Relaxed structures from a DFT study of an interstitial N2 molecule in amorphous InGaZnO4 of low density (5.24 g/cm³)

They can include metastable forms and reference structures, such as a clean host or a free molecule. Learned potentials proposed many of the starting structures, and made any amorphous part.

A periodic cell (Ga24In24N2O96Zn24), relaxed in r2SCAN:
170
Lattice="13.1922 0 0 0 13.1922 0 0 0 13.1922" pbc="T T T"
O 3.646 1.858 0.017
O 11.487 2.699 0.34
O 9.921 6.786 0.339
Ga 8.198 0.754 0.417
O 6.133 8.279 0.366
O 12.325 11.754 0.412
O 2.696 12.648 0.481
In 11.568 0.516 0.551
Zn 12.927 3.971 0.736
O 7.195 5.393 0.863
O 0.492 0.845 0.996
Ga 9.891 3.349 1.075
O 12.878 5.937 1.179
O 8.479 2.269 1.413
Zn 7.18 11.195 1.41
O 1.419 9.829 1.495
In 1.03 11.91 1.543
O 5.345 12.129 1.625
O 3.265 4.625 1.729
Zn 4.384 6.271 1.694
N 10.186 10.392 1.674
O 8.31 12.723 1.787
In 4.075 0.594 1.925
O 2.677 7.326 2.001
In 10.876 6.484 2.158
Zn 1.016 2.144 2.327
Zn 5.911 8.617 2.275
In 1.473 5.683 2.442
O 10.298 4.475 2.461
O 10.936 0.432 2.583
Ga 7.435 5.89 2.58
O 4.251 9.581 2.644
N 10.727 10.114 2.583
O 0.405 3.884 2.774
Ga 2.534 8.996 2.763
O 2.77 1.863 2.947
O 5.45 1.977 2.87
Zn 7.318 2.429 2.937
O 7.195 9.924 2.881
Zn 4.058 3.362 3.03
O 5.769 6.723 2.953
O 8.889 6.941 3.092
Ga 9.232 0.003 3.351
O 0.086 11.92 3.384
O 3.061 12.358 3.374
O 7.224 4.301 3.514
O 11.918 7.553 3.622
In 4.846 11.271 3.664
Ga 12.265 0.176 3.858
Zn 8.301 8.691 3.932
O 0.372 1.465 4.159
O 8.633 1.517 4.25
Zn 10.037 4.587 4.357
O 1.304 6.239 4.443
O 1.778 9.282 4.434
O 6.087 12.801 4.351
Zn 11.411 9.136 4.503
O 9.161 11.774 4.541
O 4.129 4.399 4.612
In 2.273 0.54 4.723
Zn 5.047 6.06 4.721
Zn 5.443 1.31 4.89
In 0.059 3.438 4.928
O 11.845 4.978 4.949
Ga 12.742 6.539 4.926
Zn 0.74 10.856 4.901
Ga 7.189 4.157 5.333
O 4.235 7.682 5.335
O 9.693 9.131 5.299
O 11.321 0.142 5.373
O 7.2 8.061 5.399
O 5.505 10.448 5.535
In 7.3 11.553 5.51
O 3.71 1.641 5.7
In 2.245 7.668 5.682
O 8.882 4.771 5.771
O 12.228 10.293 5.775
Zn 10.648 11.565 5.839
O 6.686 2.514 5.909
Ga 5.608 8.691 5.986
O 1.434 12.294 6.04
Ga 8.228 1.499 6.088
Ga 3.468 3.46 6.055
O 1.671 3.817 6.178
O 6.318 5.555 6.163
Zn 8.092 6.538 6.181
O 0.058 7.463 6.491
O 12.436 2.753 6.777
O 7.665 13.135 6.834
Ga 9.313 9.053 7.082
In 11.362 1.121 7.189
O 9.458 2.209 7.325
O 7.994 10.393 7.382
Zn 12.446 9.153 7.461
O 4.339 3.903 7.576
O 9.016 7.331 7.655
O 10.444 12.45 7.721
Zn 0.672 3.424 7.836
O 2.536 7.169 7.762
Ga 1.21 12.191 7.828
Zn 5.992 4.832 7.934
O 5.569 8.586 7.865
Ga 0.809 6.684 8.105
O 10.666 9.656 8.213
Zn 8.514 12.299 8.289
O 13.077 0.212 8.495
O 0.34 10.64 8.481
Ga 9.172 3.432 8.709
Ga 6.83 9.661 8.674
O 7.733 4.605 8.761
O 0.196 5.156 8.839
O 2.733 12.537 8.763
In 4.157 7.679 9.13
O 13.041 7.891 9.133
In 11.661 11.565 9.137
O 1.822 2.795 9.234
O 4.982 5.728 9.449
In 3.746 3.838 9.53
O 10.293 4.805 9.471
In 8.764 6.413 9.506
O 6.063 11.066 9.532
O 3.057 9.453 9.602
Zn 2.692 1.047 9.666
In 4.035 11.292 9.74
O 7.957 8.781 9.823
O 4.386 1.885 9.915
Zn 11.867 6.198 9.851
In 1.03 9.271 10.136
Zn 9.896 9.305 10.084
O 9.531 2.289 10.193
O 8.548 12.491 10.168
Ga 12.992 0.954 10.251
O 12.454 2.675 10.422
O 10.432 7.36 10.57
O 11.478 13.145 10.624
O 11.539 10.258 10.711
Ga 9.706 0.556 10.808
In 0.819 4.035 10.788
O 5.344 7.994 10.948
O 2.68 4.859 11.015
Zn 6.851 12.143 11.14
O 1.366 0.682 11.175
In 10.845 3.672 11.252
O 4.618 12.539 11.332
In 5.752 5.719 11.429
O 7.739 6.378 11.395
O 12.434 5.28 11.581
In 5.202 1.613 11.742
O 0.912 10.495 11.842
O 5.191 3.768 11.852
O 1.421 7.821 11.889
In 7.245 8.956 11.88
O 9.236 9.389 12.144
O 6.913 0.667 12.329
Ga 10.435 8.06 12.335
Ga 12.287 10.432 12.361
Ga 4.553 8.072 12.627
O 9.774 0.573 12.658
O 9.431 4.16 12.654
Zn 13.129 6.866 12.655
O 6.621 10.871 12.65
O 3.562 9.585 12.76
Ga 1.877 1.168 12.879
O 1.289 3.205 12.872
In 3.328 4.099 12.886
Ga 8.527 5.717 12.932
O 4.29 6.267 12.918
O 12.05 8.641 12.967
Ga 1.753 9.258 12.975
In 4.481 11.426 13.085

A periodic cell (Ga24In24N2O96Zn24), relaxed in HSE06:
170
Lattice="13.1922 0 0 0 13.1922 0 0 0 13.1922" pbc="T T T"
O 3.645 1.845 0.024
O 9.944 6.742 0.318
O 6.11 8.302 0.339
Ga 8.204 0.767 0.409
O 11.495 2.684 0.391
O 12.318 11.758 0.385
O 2.681 12.646 0.5
In 11.561 0.516 0.569
Zn 12.933 3.961 0.757
O 7.21 5.403 0.851
O 0.484 0.841 0.994
Ga 9.901 3.35 1.084
O 12.891 5.93 1.187
O 8.482 2.279 1.405
Zn 7.168 11.215 1.412
O 1.425 9.837 1.478
In 0.997 11.904 1.509
O 5.324 12.126 1.616
O 3.26 4.629 1.721
Zn 4.368 6.28 1.673
N 10.194 10.397 1.663
O 8.31 12.739 1.782
In 4.072 0.584 1.947
O 2.663 7.325 2.011
In 10.857 6.476 2.153
Zn 1.024 2.128 2.337
Zn 5.899 8.622 2.254
In 1.475 5.679 2.447
O 10.301 4.478 2.47
O 10.943 0.403 2.594
Ga 7.431 5.896 2.566
N 10.719 10.075 2.558
O 4.245 9.582 2.665
O 0.427 3.877 2.79
Ga 2.53 9 2.755
O 5.448 1.97 2.871
Zn 7.316 2.44 2.925
O 5.763 6.722 2.932
O 7.19 9.918 2.858
O 2.775 1.853 2.953
Zn 4.054 3.36 3.03
O 8.88 6.957 3.054
O 0.117 11.924 3.371
O 3.112 12.376 3.416
Ga 9.229 13.187 3.351
O 7.221 4.312 3.505
O 11.889 7.505 3.641
In 4.862 11.264 3.669
Ga 12.28 0.16 3.858
Zn 8.286 8.689 3.929
O 0.383 1.449 4.167
O 8.644 1.513 4.245
Zn 10.081 4.567 4.378
O 1.311 6.249 4.439
O 1.781 9.273 4.429
O 6.095 12.791 4.356
Zn 11.391 9.088 4.526
O 4.127 4.401 4.612
O 9.15 11.779 4.553
In 2.283 0.53 4.737
Zn 5.059 6.063 4.717
Zn 5.446 1.305 4.891
In 0.084 3.411 4.937
Ga 12.754 6.512 4.932
Zn 0.744 10.852 4.9
O 11.879 4.943 4.98
Ga 7.201 4.163 5.319
O 9.676 9.119 5.318
O 11.347 0.117 5.375
O 4.239 7.673 5.364
O 7.185 8.04 5.385
O 5.528 10.446 5.529
In 7.298 11.572 5.527
O 3.709 1.642 5.696
In 2.251 7.668 5.672
O 8.884 4.788 5.751
O 12.229 10.272 5.759
Zn 10.651 11.551 5.838
O 6.707 2.518 5.89
Ga 3.473 3.459 6.049
Ga 5.613 8.694 5.987
O 1.438 12.289 6.048
Ga 8.238 1.502 6.078
O 1.678 3.813 6.179
O 6.32 5.536 6.166
Zn 8.081 6.538 6.198
O 0.057 7.452 6.489
O 12.456 2.72 6.773
O 7.67 13.15 6.835
Ga 9.299 9.054 7.099
In 11.374 1.104 7.174
O 9.478 2.201 7.312
O 7.993 10.402 7.386
Zn 12.445 9.162 7.465
O 4.335 3.884 7.58
O 8.951 7.349 7.696
O 10.459 12.446 7.724
Zn 0.667 3.44 7.838
O 2.534 7.194 7.758
Ga 1.209 12.199 7.835
Zn 5.992 4.809 7.935
O 5.576 8.606 7.867
Ga 0.814 6.696 8.098
O 10.664 9.647 8.209
Zn 8.524 12.317 8.288
O 13.082 0.215 8.499
O 0.335 10.651 8.499
Ga 9.18 3.411 8.7
O 7.747 4.58 8.743
Ga 6.821 9.695 8.68
O 0.213 5.171 8.838
O 2.733 12.549 8.762
In 4.174 7.684 9.109
O 13.062 7.904 9.135
In 11.663 11.568 9.143
O 1.809 2.797 9.242
O 4.966 5.72 9.448
In 3.716 3.842 9.511
O 10.302 4.794 9.456
In 8.774 6.367 9.508
O 6.043 11.116 9.493
O 3.077 9.461 9.597
Zn 2.704 1.051 9.687
In 4.032 11.308 9.727
Zn 11.879 6.207 9.852
O 7.932 8.861 9.863
O 4.38 1.923 9.959
In 1.071 9.259 10.125
Zn 9.868 9.304 10.09
O 9.543 2.293 10.191
O 8.532 12.533 10.165
Ga 12.996 0.96 10.25
O 12.462 2.676 10.46
O 10.415 7.354 10.56
O 11.477 13.161 10.601
O 11.447 10.311 10.727
Ga 9.712 0.562 10.812
In 0.822 4.03 10.804
O 5.336 7.989 10.927
O 2.686 4.824 11.028
Zn 6.827 12.176 11.125
O 1.363 0.691 11.182
In 10.848 3.684 11.232
O 4.596 12.54 11.326
In 5.731 5.723 11.424
O 7.732 6.314 11.362
O 12.444 5.283 11.568
In 5.212 1.657 11.769
O 0.88 10.478 11.812
O 5.211 3.786 11.928
O 1.429 7.83 11.89
In 7.232 8.999 11.895
O 9.215 9.351 12.199
O 6.906 0.693 12.335
Ga 10.423 8.038 12.331
Ga 12.261 10.424 12.341
Ga 4.54 8.087 12.594
O 6.605 10.899 12.637
O 9.783 0.578 12.66
O 9.462 4.147 12.653
Zn 13.138 6.866 12.665
O 3.557 9.605 12.748
Ga 1.877 1.164 12.887
O 1.296 3.203 12.884
In 3.33 4.085 12.896
Ga 8.531 5.694 12.908
O 4.28 6.29 12.9
O 12.041 8.634 12.935
Ga 1.751 9.274 12.959
In 4.469 11.445 13.074
